Relaxed structures: amorphous Al84Zr16 oxide

A learned potential made each cell by melting and quenching, and DFT then relaxed it at 0 K.

A cell of the glass, with its volume free (Al32O60Zr6), relaxed in r2SCAN+rVV10:
98
Lattice="10.2814 0 0 0 10.2814 0 0 0 10.2814" pbc="T T T"
Al 9.26 3.67 0.235
O 6.21 4.329 0.17
O 6.437 1.508 0.349
O 0.596 3.045 0.545
Al 8.828 6.941 0.603
Zr 2.499 3.849 0.742
O 4.26 10.071 0.99
O 6.791 9.256 1.056
Zr 0.372 1.042 1.5
O 2.527 1.674 1.481
O 7.362 6.481 1.456
Al 1.376 7.282 1.638
O 8.553 2.918 1.668
Al 6.068 5.202 1.783
O 1.899 5.571 1.762
O 9.922 7.558 1.868
O 4.088 4.341 2.094
O 4.993 6.635 2.147
O 8.958 0.081 2.248
Zr 7.094 1.106 2.252
Al 3.862 0.817 2.355
O 1.151 9.782 2.455
Zr 6.294 8.124 2.627
O 5.147 1.947 2.749
Al 3.421 6.02 2.72
O 2.531 7.65 2.955
Al 9.599 8.87 3.081
O 6.411 4.315 3.222
O 0.376 2.25 3.253
Al 9.133 3.126 3.343
O 6.147 10.051 3.386
Al 4.735 3.443 3.598
O 8.031 8.134 3.758
O 3.497 10.248 3.839
Al 2.025 9.16 3.912
O 7.931 1.984 3.977
O 3.017 3.141 4.207
O 8.923 4.559 4.325
O 3.668 5.689 4.484
O 0.349 8.689 4.494
Al 1.544 2.239 4.568
O 5.128 8.147 4.568
Al 7.089 4.346 4.908
Al 5.099 9.953 4.852
O 5.448 3.492 5.264
Al 3.824 7.256 5.346
Al 7.923 7.36 5.327
Al 2.522 4.544 5.371
O 1.499 0.78 5.531
O 0.907 3.634 5.456
O 6.784 5.995 5.501
Al 10.115 5.127 5.628
Al 7.723 1.624 5.673
O 1.475 5.994 5.718
O 2.47 8.429 5.654
O 9.469 6.816 5.771
O 6.454 0.5 5.882
Al 0.689 7.748 6.045
O 7.707 3.301 6.284
O 4.287 10.147 6.428
O 9.079 1.322 6.702
O 7.25 8.03 6.803
Al 2.608 9.886 6.832
Al 5.042 3.541 6.947
O 3.264 3.816 6.893
O 4.299 6.932 7.03
Al 0.478 0.948 7.065
Al 6.095 6.585 7.076
O 9.566 4.781 7.332
O 0.476 9.424 7.284
Al 5.633 0.455 7.501
Al 9.051 3.06 7.491
O 2.292 1.111 7.82
O 5.772 4.91 7.787
O 0.796 7.09 7.931
O 5.742 2.276 7.981
O 0.44 2.561 7.964
Al 2.135 3.079 8.092
Al 7.595 8.39 8.504
O 2.636 8.915 8.452
Al 0.153 5.571 8.6
Zr 2.821 6.866 8.629
O 6.872 9.948 8.655
O 4.602 0.2 8.924
O 6.481 7.032 8.907
O 1.73 4.812 8.963
Al 0.629 8.708 9.008
O 8.301 3.051 9.149
Al 5.618 5.597 9.396
O 3.196 2.709 9.502
Al 6.573 2.812 9.486
O 9.077 8.077 9.459
Zr 2.88 0.572 9.774
O 3.979 5.876 9.885
O 0.807 0.019 9.991
O 9.474 5.421 10.132
O 1.56 7.604 10.227
Al 5.8 10.152 10.175

A cell of the glass, with its volume free (Al32O60Zr6), relaxed in r2SCAN+rVV10:
98
Lattice="10.4284 0 0 0 10.4284 0 0 0 10.4284" pbc="T T T"
Zr 1.224 4.849 0.124
O 8.4 10.382 0.098
Zr 1.925 1.391 0.162
O 7.72 7.603 0.349
O 1.558 9.769 0.415
Al 10.166 10.06 0.445
O 9.943 6.031 0.513
O 5.116 2.899 0.582
O 4.987 5.828 1.204
O 5.919 9.059 1.212
Al 7.785 9.175 1.293
O 0.162 1.165 1.388
O 2.599 2.767 1.422
Al 9.628 2.617 1.456
Al 3.5 6.993 1.653
O 9.612 8.763 1.651
O 0.332 3.917 1.824
O 1.879 6.001 1.874
O 3.776 0.567 2.06
Al 4.391 2.306 2.086
Zr 10.32 6.983 2.293
Al 5.605 10.242 2.491
O 2.688 8.333 2.665
O 8.473 2.768 2.818
O 7.498 10.138 2.804
O 5.885 1.594 2.891
Al 5.097 5.19 2.906
O 4.1 3.741 3.117
Zr 1.978 3.901 3.158
O 9.123 5.845 3.271
Al 3.109 9.903 3.302
Al 7.55 1.353 3.402
O 4.038 6.474 3.384
Al 8.353 4.363 3.638
O 6.612 4.81 3.774
O 4.79 9.592 3.928
Al 2.481 7.066 4.071
O 0.718 7.633 4.085
O 1.275 2.524 4.245
O 1.931 5.37 4.637
O 2.248 10.4 4.773
O 8.102 1.149 5.118
O 8.67 3.893 5.348
Al 2.005 1.608 5.54
Al 10.239 7.838 5.548
Al 6.494 4.827 5.569
O 3.019 7.754 5.649
O 8.602 8.41 5.596
Al 5.117 9.181 5.581
O 5.547 7.464 5.81
O 4.803 4.999 5.976
O 3.37 2.477 6.108
Al 8.168 10.074 6.077
Al 8.001 2.501 6.254
O 6.377 3.148 6.28
Al 1.422 5.26 6.321
O 7.652 5.919 6.295
Al 2.349 9.286 6.287
O 10.396 6.342 6.417
O 6.586 9.576 6.361
Al 7.167 7.662 6.529
O 0.587 9.083 6.483
Al 4.198 6.555 6.553
O 3.976 10.011 6.635
Al 9.241 5.024 6.739
Al 4.607 3.411 6.789
O 0.435 3.965 6.91
O 0.988 1.198 6.968
O 2.732 5.75 7.312
O 8.835 0.069 7.624
O 8.881 2.628 7.8
Al 0.154 10.121 7.884
Al 0.329 2.542 7.987
O 4.68 6.836 8.306
O 7.429 7.653 8.289
O 2.35 9.231 8.263
Al 3.941 10.055 8.385
O 4.689 3.496 8.526
O 8.98 5.115 8.523
O 6.842 1.915 8.996
Al 3.109 6.333 8.967
O 5.424 9.493 9.014
Al 8.453 1.148 9.183
Al 7.874 3.779 9.238
O 0.076 0.899 9.255
O 10.311 8.757 9.254
O 3.682 1.066 9.375
Al 5.175 2.078 9.439
O 1.367 6.657 9.37
Zr 9.052 7.034 9.377
O 1.196 3.097 9.473
O 6.639 4.895 9.727
Al 1.727 8.411 9.728
Zr 5.845 7.821 9.803
O 3.221 4.965 10.052
Al 4.99 4.534 10.212
O 8.81 2.78 10.36
O 3.404 7.684 10.387

A cell of the glass, with its volume free (Al32O60Zr6), relaxed in r2SCAN+rVV10:
98
Lattice="10.1769 0 0 0 10.1769 0 0 0 10.1769" pbc="T T T"
O 7.316 1.888 0.05
O 9.677 0.784 0.241
O 3.805 7.86 0.183
O 4.657 1.04 0.309
Al 9.023 2.53 0.383
O 1.952 1.082 0.603
Zr 6.446 0.226 0.791
O 1.288 8.807 1.352
Al 6.889 7.025 1.523
O 0.425 4.818 1.567
O 8.678 6.609 1.56
Al 2.933 8.221 1.564
Al 0.61 0.353 1.718
Al 9.876 8.025 1.687
Zr 3.455 1.594 1.931
O 2.501 3.413 1.912
Zr 4.154 4.881 1.858
O 7.032 8.753 1.911
O 9.443 2.549 2.09
O 5.692 6.043 2.232
O 5.001 2.977 2.317
O 3.835 9.575 2.333
O 2.888 6.597 2.382
Al 0.863 3.311 2.592
O 9.528 9.503 2.66
O 7.253 1.062 2.764
Al 9.491 5.441 2.802
O 1.391 1.34 3.097
O 8.034 4.488 3.236
O 0.143 7.042 3.292
Al 8.053 2.617 3.395
Al 7.637 9.616 3.466
Al 1.863 6.783 3.765
O 3.785 1.439 3.967
O 0.456 4.4 3.952
O 4.075 4.581 4.023
O 1.978 8.544 4.093
Al 4.828 2.971 4.184
O 6.09 9.086 4.304
Zr 4.062 9.3 4.336
Al 0.168 8.734 4.538
O 9.231 2.3 4.716
O 6.597 3.142 4.704
O 7.693 6.852 4.717
Al 2.061 1.158 4.804
Al 7.189 4.938 4.772
O 8.692 9.387 4.904
O 4.341 7.48 5.151
O 2.307 6.039 5.252
Al 6.136 7.551 5.337
Al 0.13 3.641 5.549
Al 4.074 5.668 5.477
O 0.796 10.156 5.647
O 1.764 2.684 5.659
O 5.858 5.669 5.717
O 3.147 0.095 5.873
O 8.657 4.836 5.907
O 4.545 2.738 6.011
O 0.059 7.445 5.957
O 7.083 0.946 6.117
Zr 9.113 0.855 6.161
Al 8.689 6.666 6.157
Al 6.206 2.434 6.536
Al 1.375 6.428 6.667
Al 3.034 3.14 6.804
O 0.695 4.826 6.938
O 6.416 8.408 6.905
Al 2.057 9.568 7.111
O 9.692 2.581 7.159
O 3.511 4.813 7.161
O 2.139 7.755 7.583
Al 6.714 10.061 7.595
O 7.03 3.528 7.699
O 8.135 6.604 7.868
O 8.487 10.061 7.926
O 5.643 1.332 7.989
Zr 9.083 4.298 7.977
O 0.912 0.17 8.292
O 2.852 2.183 8.333
O 4.799 6.771 8.28
O 3.493 9.675 8.294
Al 6.448 7.485 8.459
Al 3.555 7.98 8.705
Al 4.154 1.011 8.792
Al 4.128 5.186 8.799
Al 1.356 1.654 9.234
O 10.164 5.747 9.229
Al 9.642 9.729 9.157
O 6.408 9.254 9.272
Al 6.642 3.373 9.432
O 0.427 3.132 9.613
Al 8.73 6.638 9.723
O 5.168 4.201 9.835
O 8.222 4.093 9.906
O 2.792 5.173 9.952
O 6.959 6.759 9.979
O 9.409 8.261 10.046
Al 1.112 4.771 10.163
